Relaxed crystal structures

Y5GeTe5 (C2/m), relaxed in r2SCAN+rVV10:
{"group": "C2/m", "cell": {"a": 13.658, "b": 6.097, "c": 8.574, "beta": 108.62}, "sites": [["Y", "2a", 0, 0, 0], ["Y", "4i", 0.3439, 0, 0.1606], ["Y", "4i", 0.3441, 0, 0.682], ["Ge", "2b", 0, 0.5, 0], ["Te", "2d", 0, 0.5, 0.5], ["Te", "4i", 0.1649, 0, 0.8264], ["Te", "4i", 0.1713, 0, 0.3364]]}

BaPdGe2 (Pmmn), relaxed in r2SCAN+rVV10:
{"group": "Pmmn", "origin": 2, "cell": {"a": 4.275, "b": 6.934, "c": 6.429}, "sites": [["Ba", "2a", 0.25, 0.25, 0.128], ["Pd", "2b", 0.25, 0.75, 0.4124], ["Ge", "4e", 0.25, 0.0511, 0.6473]]}

La4GeP2 (Cmcm), relaxed in r2SCAN+rVV10:
{"group": "Cmcm", "cell": {"a": 4.279, "b": 13.799, "c": 14.212}, "sites": [["La", "4a", 0, 0, 0], ["La", "4c", 0, 0.4494, 0.25], ["La", "8f", 0, 0.2737, 0.623], ["Ge", "4c", 0, 0.1074, 0.25], ["P", "8f", 0, 0.3626, 0.0608]]}

La4GeP2 (I-42d), relaxed in r2SCAN+rVV10:
{"group": "I-42d", "cell": {"a": 9.134, "c": 9.073}, "sites": [["La", "16e", 0.063, 0.3224, 0.9387], ["Ge", "4a", 0, 0, 0], ["P", "8d", 0.3717, 0.25, 0.125]]}

ZrZn2Ge2 (Cmcm), relaxed in r2SCAN+rVV10:
{"group": "Cmcm", "cell": {"a": 3.796, "b": 22.753, "c": 3.798}, "sites": [["Zr", "4c", 0, 0.1546, 0.25], ["Zn", "4c", 0, 0.5425, 0.25], ["Zn", "4c", 0, 0.9585, 0.25], ["Ge", "4c", 0, 0.3781, 0.25], ["Ge", "4c", 0, 0.7499, 0.25]]}

ZrZn2Ge2 (P-3m1), relaxed in r2SCAN+rVV10:
{"group": "P-3m1", "cell": {"a": 4.034, "c": 6.455}, "sites": [["Zr", "1a", 0, 0, 0], ["Zn", "2d", "1/3", "2/3", 0.6397], ["Ge", "2d", "1/3", "2/3", 0.2391]]}

LaCu4GeP2 (P4/nmm), relaxed in r2SCAN+rVV10:
{"group": "P4/nmm", "origin": 2, "cell": {"a": 5.761, "c": 7.507}, "sites": [["La", "2c", 0.25, 0.25, 0.0082], ["Cu", "8j", 0.0099, 0.0099, 0.679], ["Ge", "2c", 0.25, 0.25, 0.4852], ["P", "4f", 0.75, 0.25, 0.1544]]}

BaPdGe2 (Cmcm), relaxed in r2SCAN+rVV10:
{"group": "Cmcm", "cell": {"a": 4.691, "b": 18.261, "c": 4.331}, "sites": [["Ba", "4c", 0, 0.1076, 0.25], ["Pd", "4c", 0, 0.3197, 0.25], ["Ge", "4c", 0, 0.4609, 0.25], ["Ge", "4c", 0, 0.7504, 0.25]]}
